Relaxed surfaces of WMo3 (Fm-3m)

Miller indices refer to the conventional cell with roughly a = 6.3 Å. A slab's termination, or an adsorbate's site, needn't be the most stable one. Unless it was free, the lattice is the bulk crystal's, which may come from another functional.

A (110) slab (12 Mo and 4 W atoms), relaxed in r2SCAN:
16
Lattice="4.4623 0 0 0 6.3106 0 0 0 21.4334" pbc="T T F"
Mo 2.231 1.565 7.441
Mo 0 3.155 7.444
Mo 2.231 4.745 7.441
W 0 0 7.472
Mo 2.231 0 9.596
Mo 0 1.574 9.598
W 2.231 3.155 9.583
Mo 0 4.736 9.598
Mo 2.231 1.581 11.836
Mo 0 3.155 11.837
Mo 2.231 4.73 11.836
W 0 0 11.851
Mo 2.231 0 13.989
Mo 0 1.59 13.992
W 2.231 3.155 13.961
Mo 0 4.721 13.992

A (110) slab with O added as an adsorbate (24 Mo, 1 O and 8 W atoms), relaxed in r2SCAN with the first 16 atoms held:
33
Lattice="4.4623 6.3106 0 -4.4623 6.3106 0 0 0 21.4334" pbc="T T F"
W 0 0 6.222
Mo 0 3.155 6.194
Mo -2.231 4.745 6.191
Mo 2.231 4.745 6.191
W 0 6.311 6.222
Mo -2.231 7.876 6.191
Mo 2.231 7.876 6.191
Mo 0 9.466 6.194
Mo 0 1.574 8.348
W -2.231 3.155 8.333
W 2.231 3.155 8.333
Mo 0 4.736 8.348
Mo -2.231 6.311 8.346
Mo 2.231 6.311 8.346
Mo 0 7.885 8.348
Mo 0 11.047 8.348
Mo 0.012 3.162 10.566
Mo -2.233 4.722 10.593
Mo 2.243 4.73 10.595
W -4.459 6.311 10.608
W 0.001 6.311 10.585
Mo -2.233 7.899 10.593
Mo 2.243 7.891 10.595
Mo 0.012 9.459 10.566
W 2.217 3.135 12.695
W -2.245 3.176 12.695
Mo 0.034 4.701 12.743
Mo -2.096 6.311 12.714
Mo 0.034 7.921 12.743
Mo 0.01 1.564 12.805
Mo 2.177 6.311 12.774
Mo 0.01 11.057 12.805
O 3.852 6.311 13.952

A (110) slab with O added as an adsorbate (24 Mo, 1 O and 8 W atoms), relaxed in r2SCAN with the first 16 atoms held:
33
Lattice="4.4623 6.3106 0 -4.4623 6.3106 0 0 0 21.4334" pbc="T T F"
W 0 0 6.222
Mo 0 3.155 6.194
Mo -2.231 4.745 6.191
Mo 2.231 4.745 6.191
W 0 6.311 6.222
Mo -2.231 7.876 6.191
Mo 2.231 7.876 6.191
Mo 0 9.466 6.194
Mo 0 1.574 8.348
W -2.231 3.155 8.333
W 2.231 3.155 8.333
Mo 0 4.736 8.348
Mo -2.231 6.311 8.346
Mo 2.231 6.311 8.346
Mo 0 7.885 8.348
Mo 0 11.047 8.348
Mo -0.001 3.145 10.597
Mo -2.227 4.729 10.596
Mo 2.226 4.728 10.57
W -4.452 6.311 10.607
W 0 6.316 10.604
Mo -2.221 7.891 10.571
Mo 2.243 7.887 10.57
Mo 0.014 9.466 10.597
Mo -0.015 1.611 12.729
Mo 0.119 4.727 12.726
Mo 2.269 6.334 12.734
Mo -0.016 7.877 12.723
W -2.206 9.455 12.71
W -2.214 3.185 12.786
Mo -2.203 6.318 12.803
Mo -0.058 11.039 12.761
O -2.806 4.701 13.942

A (110) slab with O added as an adsorbate (24 Mo, 1 O and 8 W atoms), relaxed in r2SCAN with the first 16 atoms held:
33
Lattice="4.4623 6.3106 0 -4.4623 6.3106 0 0 0 21.4334" pbc="T T F"
W 0 0 6.222
Mo 0 3.155 6.194
Mo -2.231 4.745 6.191
Mo 2.231 4.745 6.191
W 0 6.311 6.222
Mo -2.231 7.876 6.191
Mo 2.231 7.876 6.191
Mo 0 9.466 6.194
Mo 0 1.574 8.348
W -2.231 3.155 8.333
W 2.231 3.155 8.333
Mo 0 4.736 8.348
Mo -2.231 6.311 8.346
Mo 2.231 6.311 8.346
Mo 0 7.885 8.348
Mo 0 11.047 8.348
Mo 0.01 3.158 10.6
Mo -2.231 4.715 10.566
Mo 2.231 4.752 10.558
W -4.452 6.313 10.61
W -0.01 6.313 10.61
Mo -2.231 7.894 10.578
Mo 2.231 7.893 10.593
Mo -0.01 9.468 10.6
Mo -0.003 4.72 12.725
Mo 2.231 6.304 12.724
W 2.231 9.445 12.708
Mo 0.003 11.031 12.725
Mo -0.015 1.582 12.777
W 2.231 3.173 12.757
Mo -2.231 6.241 12.782
Mo 0.015 7.892 12.777
O -2.231 7.912 13.936

A (110) slab (24 Mo and 8 W atoms), relaxed in HSE06+D4 with the first 16 atoms held:
32
Lattice="4.4623 6.3106 0 -4.4623 6.3106 0 0 0 21.4334" pbc="T T F"
W 0 0 6.222
Mo 0 3.155 6.194
Mo -2.231 4.745 6.191
Mo 2.231 4.745 6.191
W 0 6.311 6.222
Mo -2.231 7.876 6.191
Mo 2.231 7.876 6.191
Mo 0 9.466 6.194
Mo 0 1.574 8.348
W -2.231 3.155 8.333
W 2.231 3.155 8.333
Mo 0 4.736 8.348
Mo -2.231 6.311 8.346
Mo 2.231 6.311 8.346
Mo 0 7.885 8.348
Mo 0 11.047 8.348
W 0 0 10.563
Mo 0 3.155 10.553
Mo -2.231 4.73 10.557
Mo 2.231 4.73 10.557
W 0 6.311 10.563
Mo -2.231 7.891 10.557
Mo 2.231 7.891 10.557
Mo 0 9.466 10.553
W -2.231 3.155 12.625
W 2.231 3.155 12.625
Mo -2.231 6.311 12.631
Mo 2.231 6.311 12.631
Mo 0 1.587 12.692
Mo 0 4.723 12.692
Mo 0 7.898 12.692
Mo 0 11.034 12.692

A (110) slab with O added as an adsorbate (24 Mo, 1 O and 8 W atoms), relaxed in HSE06+D4 with the first 16 atoms held:
33
Lattice="4.4623 6.3106 0 -4.4623 6.3106 0 0 0 21.4334" pbc="T T F"
W 0 0 6.222
Mo 0 3.155 6.194
Mo -2.231 4.745 6.191
Mo 2.231 4.745 6.191
W 0 6.311 6.222
Mo -2.231 7.876 6.191
Mo 2.231 7.876 6.191
Mo 0 9.466 6.194
Mo 0 1.574 8.348
W -2.231 3.155 8.333
W 2.231 3.155 8.333
Mo 0 4.736 8.348
Mo -2.231 6.311 8.346
Mo 2.231 6.311 8.346
Mo 0 7.885 8.348
Mo 0 11.047 8.348
Mo 0.009 3.166 10.536
Mo 0.009 9.456 10.536
Mo -2.228 4.724 10.567
Mo 2.241 4.73 10.569
W -4.461 6.311 10.573
W 0.002 6.311 10.55
Mo -2.228 7.897 10.567
Mo 2.241 7.891 10.569
W 2.208 3.143 12.626
Mo -2.097 6.311 12.63
W 2.208 9.479 12.626
Mo 0.033 4.713 12.679
Mo 2.196 6.311 12.695
Mo 0.033 7.909 12.679
Mo 0.002 1.564 12.753
Mo 0.002 11.057 12.753
O 3.869 6.311 13.875

A (110) slab with O added as an adsorbate (24 Mo, 1 O and 8 W atoms), relaxed in HSE06+D4 with the first 16 atoms held:
33
Lattice="4.4623 6.3106 0 -4.4623 6.3106 0 0 0 21.4334" pbc="T T F"
W 0 0 6.222
Mo 0 3.155 6.194
Mo -2.231 4.745 6.191
Mo 2.231 4.745 6.191
W 0 6.311 6.222
Mo -2.231 7.876 6.191
Mo 2.231 7.876 6.191
Mo 0 9.466 6.194
Mo 0 1.574 8.348
W -2.231 3.155 8.333
W 2.231 3.155 8.333
Mo 0 4.736 8.348
Mo -2.231 6.311 8.346
Mo 2.231 6.311 8.346
Mo 0 7.885 8.348
Mo 0 11.047 8.348
Mo 2.226 4.729 10.545
Mo -2.226 7.898 10.541
Mo 2.238 7.881 10.541
Mo 0.002 3.15 10.571
Mo -2.231 4.73 10.558
W -4.451 6.313 10.572
W 0.001 6.316 10.577
Mo 0.009 9.464 10.566
Mo 2.257 6.317 12.635
W -2.214 9.471 12.63
Mo -0.02 1.609 12.678
W -2.22 3.17 12.687
Mo 0.119 4.731 12.703
Mo -2.216 6.332 12.699
Mo -0.035 7.887 12.677
Mo -0.027 11.039 12.709
O -2.725 4.716 13.837
